Relaxed point defects in Cd4SeS3 (Pmn21)

Each is one defect in a periodic cell, named by the atoms that it adds and removes. Nearby atoms may have rearranged, and its site needn't be the most stable one. Unless it was free, the lattice is the bulk crystal's, which may come from another functional.

One interstitial Ga atom (Cd32GaS24Se8), relaxed in r2SCAN+rVV10 with the lattice free:
65
Lattice="-8.4214 7.297 -6.8057 16.851 0.0042 13.6058 16.8517 -14.5888 -0.0054" pbc="T T T"
S -2.092 2.459 -6.054
S 6.335 -4.927 -6.009
Cd 12.58 -8.506 -3.456
Cd 6.291 -4.838 -3.456
Cd -2.144 2.431 -3.517
Cd 4.224 -1.164 -3.369
S 6.323 -2.425 -2.663
Se 8.456 -6.09 -2.63
Se 0.011 1.213 -2.624
S -2.106 4.851 -2.64
Ga 14.745 -7.271 -1.418
Cd 6.382 -2.457 -0.12
Cd 10.476 -2.418 -0.112
Cd 4.226 1.331 -0.11
Cd 2.085 4.843 -0.077
Cd 16.878 -13.406 0.019
Cd 14.801 -9.864 0.014
Cd 8.406 -6.108 0.017
Cd 12.535 -5.911 0.024
S 14.756 -4.813 0.747
Se 4.231 -1.177 0.733
S 8.416 -1.213 0.748
S 6.336 2.462 0.742
Se 12.617 -8.493 0.77
S 16.877 -8.537 0.761
S 10.449 -4.795 0.794
S 2.112 2.444 0.753
Cd 18.985 -12.081 3.285
Cd 16.861 -8.579 3.316
Cd 10.58 -4.808 3.343
Cd 14.703 -4.797 3.301
Cd 8.478 -1.307 3.27
Cd 6.281 2.544 3.263
Cd 21.074 -8.462 3.418
Cd 12.648 -1.174 3.421
Se 8.497 1.261 4.137
S 21.061 -13.321 4.169
S 18.978 -9.705 4.158
Se 16.854 -6.071 4.152
S 12.65 -6.024 4.151
S 10.554 -2.414 4.18
S 14.743 -2.412 4.158
S 6.323 4.893 4.173
Cd 23.224 -9.712 6.716
Cd 21.059 -6 6.702
Cd 14.799 -2.437 6.698
Cd 18.887 -2.441 6.712
Cd 12.659 1.306 6.712
Cd 10.492 4.867 6.694
Cd 16.853 -6.079 6.808
Cd 25.375 -13.334 6.917
S 18.958 -4.841 7.533
Se 21.054 -8.488 7.576
S 25.294 -8.527 7.567
Se 12.652 -1.185 7.578
S 16.844 -1.225 7.575
S 10.59 2.492 7.592
Cd 27.444 -12.112 10.139
Cd 25.271 -8.582 10.108
Cd 19.103 -4.764 10.06
Cd 16.858 -1.28 10.118
S 29.502 -13.33 10.968
S 27.38 -9.716 10.971
S 21.076 -6.043 10.978
S 18.975 -2.405 10.961
